Relaxed crystal structures

Ir3AlGe3 (P41212), relaxed in r2SCAN:
{"group": "P4_12_12", "cell": {"a": 5.669, "c": 14.064}, "sites": [["Ir", "4a", 0.7415, 0.7415, 0], ["Ir", "8b", 0.7581, 0.7538, 0.3493], ["Al", "4a", 0.0658, 0.0658, 0], ["Ge", "4a", 0.4156, 0.4156, 0], ["Ge", "8b", 0.5985, -0.0007, 0.1229]]}

Ir3AlSi3 (P41212), relaxed in r2SCAN:
{"group": "P4_12_12", "cell": {"a": 5.549, "c": 13.682}, "sites": [["Ir", "4a", 0.7342, 0.7342, 0], ["Ir", "8b", 0.7632, 0.7527, 0.3478], ["Al", "4a", 0.0663, 0.0663, 0], ["Si", "4a", 0.4128, 0.4128, 0], ["Si", "8b", 0.5982, 0.0147, 0.1144]]}

Ir4Si5 (P-4c2), relaxed in r2SCAN:
{"group": "P-4c2", "cell": {"a": 5.478, "c": 17.833}, "sites": [["Ir", "2c", 0, 0, 0], ["Ir", "2a", 0, 0, 0.25], ["Ir", "4h", 0.5, 0.5, 0.1355], ["Ir", "4i", 0, 0.5, 0.177], ["Ir", "4i", 0, 0.5, 0.4448], ["Si", "4e", 0.3268, 0.3268, 0.25], ["Si", "8j", 0.3444, 0.1915, 0.4432], ["Si", "8j", 0.2129, 0.1448, 0.6413]]}

CsFeAl2F9 (C2/c), relaxed in r2SCAN:
{"group": "C2/c", "cell": {"a": 7.256, "b": 12.527, "c": 7.439, "beta": 89.65}, "sites": [["Cs", "4e", 0, 0.5122, 0.25], ["Fe", "4c", 0.25, 0.25, 0], ["Al", "4a", 0, 0, 0], ["Al", "4d", 0.25, 0.25, 0.5], ["F", "4e", 0, 0.0128, 0.25], ["F", "8f", -0.0241, 0.3025, 0.0344], ["F", "8f", 0.2194, 0.7326, 0.2374], ["F", "8f", 0.1587, 0.1123, 0.5162], ["F", "8f", 0.1933, 0.0856, -0.0144]]}

CsMgAl2F9 (C2/c), relaxed in r2SCAN:
{"group": "C2/c", "cell": {"a": 7.173, "b": 12.371, "c": 7.404, "beta": 89.8}, "sites": [["Cs", "4e", 0, 0.5113, 0.25], ["Mg", "4c", 0.25, 0.25, 0], ["Al", "4a", 0, 0, 0], ["Al", "4d", 0.25, 0.25, 0.5], ["F", "4e", 0, 0.0129, 0.25], ["F", "8f", -0.0141, 0.2955, 0.0273], ["F", "8f", 0.226, 0.7351, 0.2376], ["F", "8f", 0.1733, 0.1068, 0.5159], ["F", "8f", 0.1852, 0.0943, -0.0144]]}

Tl2MgNiAl4F18 (P-1), relaxed in r2SCAN:
{"group": "P-1", "cell": {"a": 7.06, "b": 7.069, "c": 7.256, "alpha": 89.65, "beta": 89.73, "gamma": 119.42}, "sites": [["Tl", "2i", 0.4823, 0.5203, 0.2504], ["Mg", "1c", 0, 0.5, 0], ["Ni", "1f", 0.5, 0, 0.5], ["Al", "1a", 0, 0, 0], ["Al", "1b", 0, 0, 0.5], ["Al", "1g", 0, 0.5, 0.5], ["Al", "1d", 0.5, 0, 0], ["F", "2i", -0.0313, 0.0264, 0.2501], ["F", "2i", -0.3097, 0.2793, 0.0436], ["F", "2i", -0.2824, 0.3146, 0.456], ["F", "2i", 0.4957, 0.9304, 0.2372], ["F", "2i", 0.0649, 0.5055, 0.2622], ["F", "2i", 0.0569, 0.2755, 0.5358], ["F", "2i", -0.2781, -0.0619, -0.0386], ["F", "2i", 0.0974, 0.2822, -0.031], ["F", "2i", -0.2837, -0.1035, 0.534]]}

Tl2MgNiAl10F36 (P-1), relaxed in r2SCAN:
{"group": "P-1", "cell": {"a": 7.047, "b": 12.11, "c": 7.16, "alpha": 90.07, "beta": 89.8, "gamma": 90.01}, "sites": [["Tl", "2i", 0.7676, 0.2561, 0.2532], ["Mg", "1a", 0, 0, 0], ["Ni", "1g", 0, 0.5, 0.5], ["Al", "1b", 0, 0, 0.5], ["Al", "1c", 0, 0.5, 0], ["Al", "1d", 0.5, 0, 0], ["Al", "1e", 0.5, 0.5, 0], ["Al", "1f", 0.5, 0, 0.5], ["Al", "1h", 0.5, 0.5, 0.5], ["Al", "2i", 0.75, 0.7492, 0.003], ["Al", "2i", 0.7506, 0.7505, 0.4994], ["F", "2i", 0.7429, 0.7773, 0.251], ["F", "2i", 0.7429, 0.7226, 0.7511], ["F", "2i", 0.7345, 0.0411, 0.0407], ["F", "2i", 0.7329, 0.4564, 0.539], ["F", "2i", 0.7467, 0.0378, 0.4608], ["F", "2i", 0.7473, 0.4638, 0.9588], ["F", "2i", 0.9636, 0.4663, 0.2344], ["F", "2i", 0.5336, 0.4771, 0.2469], ["F", "2i", 0.9723, 0.0275, 0.7359], ["F", "2i", 0.531, 0.0209, 0.747], ["F", "2i", 0.9266, 0.8574, 0.54], ["F", "2i", 0.565, 0.8548, 0.5297], ["F", "2i", 0.9353, 0.8434, 0.9635], ["F", "2i", 0.5705, 0.8546, 0.9714], ["F", "2i", 0.9398, 0.6582, 0.4695], ["F", "2i", 0.5732, 0.6443, 0.4735], ["F", "2i", 0.9268, 0.6422, 0.0397], ["F", "2i", 0.5641, 0.6448, 0.0279]]}

Ir2AlSb3Te2 (Pc), relaxed in r2SCAN:
{"group": "Pn", "cell": {"a": 9.259, "b": 9.317, "c": 9.202, "beta": 90.11}, "sites": [["Ir", "2a", 0.25, -0.0013, 0.243], ["Ir", "2a", 0.2473, -0.0007, 0.753], ["Ir", "2a", 0.244, 0.499, 0.2444], ["Ir", "2a", 0.252, 0.4968, 0.7446], ["Al", "2a", 0.3178, 0.9143, -0.0022], ["Te", "2a", 0.6458, 0.9003, -0.0025], ["Sb", "2a", 0.6661, 0.5945, -0.0056], ["Te", "2a", 0.3371, 0.6097, -0.0056], ["Al", "2a", -0.002, 0.4335, 0.1605], ["Te", "2a", -0.0009, 0.4058, 0.8583], ["Te", "2a", -0.0048, 0.1017, 0.1553], ["Sb", "2a", -0.0038, 0.0795, 0.8412], ["Sb", "2a", 0.1518, 0.7509, 0.3324], ["Sb", "2a", 0.8472, 0.7528, 0.3376], ["Sb", "2a", 0.1548, 0.7469, 0.6577], ["Sb", "2a", 0.8433, 0.7489, 0.6537]]}

Tl2MgNiAl10F36 (P-1), relaxed in r2SCAN:
{"group": "P-1", "cell": {"a": 7.023, "b": 9.968, "c": 14.3, "alpha": 44.7, "beta": 90.08, "gamma": 69.37}, "sites": [["Tl", "2i", 0.5151, 0.4872, 0.8737], ["Mg", "1a", 0, 0, 0], ["Ni", "1c", 0, 0.5, 0], ["Al", "1b", 0, 0, 0.5], ["Al", "1d", 0.5, 0, 0], ["Al", "1f", 0.5, 0, 0.5], ["Al", "1g", 0, 0.5, 0.5], ["Al", "2i", 0.007, -0.0098, 0.255], ["Al", "2i", 0.5014, -0.008, 0.2533], ["Al", "2i", -0.004, 0.5046, 0.7462], ["F", "2i", 0.9781, 0.5513, 0.3501], ["F", "2i", 0.969, 0.5772, 0.829], ["F", "2i", 0.6928, 0.0836, 0.9821], ["F", "2i", 0.714, 0.0725, 0.4796], ["F", "2i", 0.721, 0.0551, 0.2071], ["F", "2i", 0.7144, 0.0683, 0.694], ["F", "2i", 0.9504, 0.0452, 0.3537], ["F", "2i", 0.9373, 0.0623, 0.8376], ["F", "2i", 0.5052, 0.0443, 0.3537], ["F", "2i", 0.5091, 0.0504, 0.8499], ["F", "2i", 0.0788, 0.7061, 0.4169], ["F", "2i", 0.0979, 0.7207, 0.9061], ["F", "2i", 0.711, 0.7071, 0.4109], ["F", "2i", 0.6826, 0.7209, 0.9061], ["F", "2i", 0.0802, 0.7125, 0.6247], ["F", "2i", 0.0922, 0.6872, 0.1377], ["F", "2i", 0.7062, 0.7172, 0.6231], ["F", "2i", 0.7175, 0.7093, 0.1311]]}

Tl2MgNiGaAl9F36 (P-1), relaxed in r2SCAN:
{"group": "P-1", "cell": {"a": 7.054, "b": 9.989, "c": 14.332, "alpha": 44.66, "beta": 90.18, "gamma": 69.44}, "sites": [["Tl", "2i", 0.5195, 0.4845, 0.8754], ["Mg", "1a", 0, 0, 0], ["Ni", "1c", 0, 0.5, 0], ["Al", "1b", 0, 0, 0.5], ["Al", "1d", 0.5, 0, 0], ["Ga", "1f", 0.5, 0, 0.5], ["Al", "1g", 0, 0.5, 0.5], ["Al", "2i", 0.007, -0.0096, 0.2548], ["Al", "2i", 0.5016, -0.0077, 0.2511], ["Al", "2i", -0.0013, 0.5013, 0.7477], ["F", "2i", 0.9717, 0.5545, 0.3487], ["F", "2i", 0.9627, 0.577, 0.8289], ["F", "2i", 0.6931, 0.0823, 0.983], ["F", "2i", 0.7171, 0.08, 0.4784], ["F", "2i", 0.7215, 0.0549, 0.2047], ["F", "2i", 0.7145, 0.0666, 0.6951], ["F", "2i", 0.9486, 0.0433, 0.3543], ["F", "2i", 0.9369, 0.0597, 0.8388], ["F", "2i", 0.5048, 0.0545, 0.3446], ["F", "2i", 0.5065, 0.0556, 0.8482], ["F", "2i", 0.079, 0.706, 0.4161], ["F", "2i", 0.0985, 0.72, 0.9051], ["F", "2i", 0.7118, 0.7083, 0.4114], ["F", "2i", 0.6841, 0.7215, 0.91], ["F", "2i", 0.0763, 0.7131, 0.6257], ["F", "2i", 0.0888, 0.6904, 0.1368], ["F", "2i", 0.7109, 0.7072, 0.6238], ["F", "2i", 0.7164, 0.7096, 0.1293]]}

Tl2MgNiAl10F36 (P3m1), relaxed in r2SCAN:
{"group": "P3m1", "cell": {"a": 6.875, "c": 17.098}, "sites": [["Tl", "1b", "1/3", "2/3", 0.3027], ["Tl", "1c", "2/3", "1/3", 0.6974], ["Mg", "1c", "2/3", "1/3", 0.3318], ["Ni", "1b", "1/3", "2/3", 0.6684], ["Al", "1a", 0, 0, 0.0001], ["Al", "3d", 0.8327, 0.1673, 0.1624], ["Al", "3d", 0.5, 0.5, 0.5], ["Al", "3d", 0.1671, 0.8329, 0.8378], ["F", "3d", 0.8757, 0.1243, 0.0609], ["F", "3d", 0.1245, 0.8755, 0.9394], ["F", "3d", 0.1259, 0.8741, 0.1801], ["F", "3d", 0.8741, 0.1259, 0.8206], ["F", "3d", 0.53, 0.47, 0.3975], ["F", "3d", 0.7989, 0.2011, 0.2626], ["F", "3d", 0.7904, 0.2096, 0.5162], ["F", "3d", 0.5423, 0.4577, 0.1421], ["F", "3d", 0.1985, 0.8015, 0.737], ["F", "3d", 0.472, 0.528, 0.6028], ["F", "3d", 0.4574, 0.5426, 0.8574], ["F", "3d", 0.2099, 0.7901, 0.4838]]}

Tl2MgNiAl14F48 (R3m), relaxed in r2SCAN:
{"group": "R3m", "cell": {"a": 6.859, "c": 68.038}, "sites": [["Tl", "3a", 0, 0, 0.41], ["Tl", "3a", 0, 0, 0.5901], ["Mg", "3a", 0, 0, 0.75], ["Ni", "3a", 0, 0, 0.2499], ["Al", "3a", 0, 0, 0], ["Al", "3a", 0, 0, 0.4999], ["Al", "9b", 0.8328, 0.1672, 0.0408], ["Al", "9b", 0.5006, 0.4994, 0.1258], ["Al", "9b", 0.1662, 0.8338, 0.2074], ["Al", "9b", 0.8337, 0.1663, 0.2925], ["F", "9b", 0.8755, 0.1245, 0.0153], ["F", "9b", 0.1247, 0.8753, 0.9847], ["F", "9b", 0.1261, 0.8739, 0.0453], ["F", "9b", 0.8739, 0.1261, 0.9548], ["F", "9b", 0.5319, 0.4681, 0.1002], ["F", "9b", 0.7991, 0.2009, 0.066], ["F", "9b", 0.7903, 0.2097, 0.1306], ["F", "9b", 0.5422, 0.4578, 0.0357], ["F", "9b", 0.2085, 0.7915, 0.1818], ["F", "9b", 0.458, 0.542, 0.1513], ["F", "9b", 0.4577, 0.5423, 0.2119], ["F", "9b", 0.2091, 0.7909, 0.1212], ["F", "9b", 0.865, 0.135, 0.2671], ["F", "9b", 0.1371, 0.8629, 0.2331], ["F", "9b", 0.1243, 0.8757, 0.2974], ["F", "9b", 0.8766, 0.1234, 0.2027]]}
